Relaxed surfaces of As13Zr12Co4 (P-3m1)

Miller indices refer to the conventional cell with roughly a = 3.9 Å, c = 41.0 Å. A slab's termination, or an adsorbate's site, needn't be the most stable one. Unless it was free, the lattice is the bulk crystal's, which may come from another functional.

A (0001) slab (13 As, 4 Co and 12 Zr atoms, net moment 1.1 μB), relaxed in r2SCAN:
29
Lattice="3.9183 0 0 -1.9592 3.3934 0 0 0 53.7347" pbc="T T F"
As 0 0 7.513
Zr 1.959 1.131 8.82
As 0 2.262 10.649
Zr 1.959 1.131 12.275
As 0 0 13.806
Zr 0 2.262 15.334
As 1.959 1.131 17.022
Co 0 0 17.456
Zr 0 2.262 18.802
As 0 0 20.326
Zr 1.959 1.131 21.829
Co 0 0 23.109
As 0 2.262 23.635
Zr 1.959 1.131 25.255
As 0 0 26.867
Zr 0 2.262 28.479
As 1.959 1.131 30.1
Co 0 0 30.625
Zr 0 2.262 31.906
As 0 0 33.409
Zr 1.959 1.131 34.932
Co 0 0 36.279
As 0 2.262 36.713
Zr 1.959 1.131 38.401
As 0 0 39.928
Zr 0 2.262 41.46
As 1.959 1.131 43.085
Zr 0 2.262 44.915
As 0 0 46.222

A (10-10) slab (52 As, 16 Co and 48 Zr atoms, net moment 9.8 μB), relaxed in r2SCAN with the first 58 atoms held:
116
Lattice="3.9183 0 0 0 41.2218 0 0 0 29.7046" pbc="T T F"
As 1.959 3.233 12.025
Zr 1.959 8.067 12.025
Zr 1.959 11.535 12.025
As 1.959 16.227 12.025
Zr 1.959 23.272 12.025
Zr 1.959 26.646 12.025
As 1.959 31.376 12.025
Zr 1.959 36.182 12.025
Zr 1.959 39.61 12.025
As 0 0 13.156
Co 0 3.757 13.156
As 0 6.546 13.156
Co 0 9.414 13.156
As 0 13.062 13.156
As 0 19.367 13.156
As 0 21.854 13.156
As 0 28.159 13.156
Co 0 31.808 13.156
As 0 34.676 13.156
Co 0 37.465 13.156
Zr 1.959 1.612 14.287
Zr 1.959 5.04 14.287
As 1.959 9.846 14.287
Zr 1.959 14.575 14.287
Zr 1.959 17.95 14.287
As 1.959 24.994 14.287
Zr 1.959 29.686 14.287
Zr 1.959 33.155 14.287
As 1.959 37.988 14.287
As 0 3.233 15.418
Zr 0 8.067 15.418
Zr 0 11.535 15.418
As 0 16.227 15.418
Zr 0 23.272 15.418
Zr 0 26.646 15.418
As 0 31.376 15.418
Zr 0 36.182 15.418
Zr 0 39.61 15.418
As 1.959 0 16.549
Co 1.959 3.757 16.549
As 1.959 6.546 16.549
Co 1.959 9.414 16.549
As 1.959 13.062 16.549
As 1.959 19.367 16.549
As 1.959 21.854 16.549
As 1.959 28.159 16.549
Co 1.959 31.808 16.549
As 1.959 34.676 16.549
Co 1.959 37.465 16.549
Zr 0 1.612 17.68
Zr 0 5.04 17.68
As 0 9.846 17.68
Zr 0 14.575 17.68
Zr 0 17.95 17.68
As 0 24.994 17.68
Zr 0 29.686 17.68
Zr 0 33.155 17.68
As 0 37.988 17.68
As 1.959 9.887 7.528
As 1.959 38.084 7.559
As 1.959 25.078 7.841
Zr 0 8.176 8.696
Zr 0 36.328 8.697
Zr 0 11.459 8.844
Zr 0 23.435 8.837
Zr 0 26.643 8.932
Zr 0 39.622 8.875
As 1.959 6.303 9.477
As 1.959 34.459 9.486
As 1.959 0.221 9.644
Co 1.959 3.459 9.618
As 1.959 28.492 9.574
Co 1.959 31.38 9.611
As 1.959 13.209 9.652
As 1.959 21.756 9.669
Co 1.959 9.496 9.85
As 1.959 19.32 9.757
Co 1.959 37.593 9.862
Zr 0 5.018 10.82
Zr 0 33.133 10.801
Zr 0 1.564 10.976
As 0 9.844 10.959
Zr 0 14.478 11.013
Zr 0 18.03 11.001
As 0 24.995 11.005
Zr 0 29.71 10.995
As 0 37.985 10.965
As 1.959 3.237 18.74
Zr 1.959 11.512 18.71
As 1.959 16.227 18.699
Zr 1.959 23.192 18.704
Zr 1.959 26.744 18.691
As 1.959 31.378 18.746
Zr 1.959 39.658 18.729
Zr 1.959 8.089 18.904
Zr 1.959 36.204 18.885
Co 0 3.628 19.843
As 0 21.902 19.948
Co 0 31.726 19.855
As 0 19.466 20.036
Co 0 9.842 20.094
As 0 12.73 20.131
As 0 28.013 20.052
Co 0 37.762 20.087
As 0 41.001 20.06
As 0 6.763 20.218
As 0 34.919 20.228
Zr 1.959 1.6 20.83
Zr 1.959 14.579 20.773
Zr 1.959 17.786 20.868
Zr 1.959 29.763 20.861
Zr 1.959 4.894 21.007
Zr 1.959 33.046 21.008
As 0 16.143 21.864
As 0 3.138 22.145
As 0 31.335 22.177
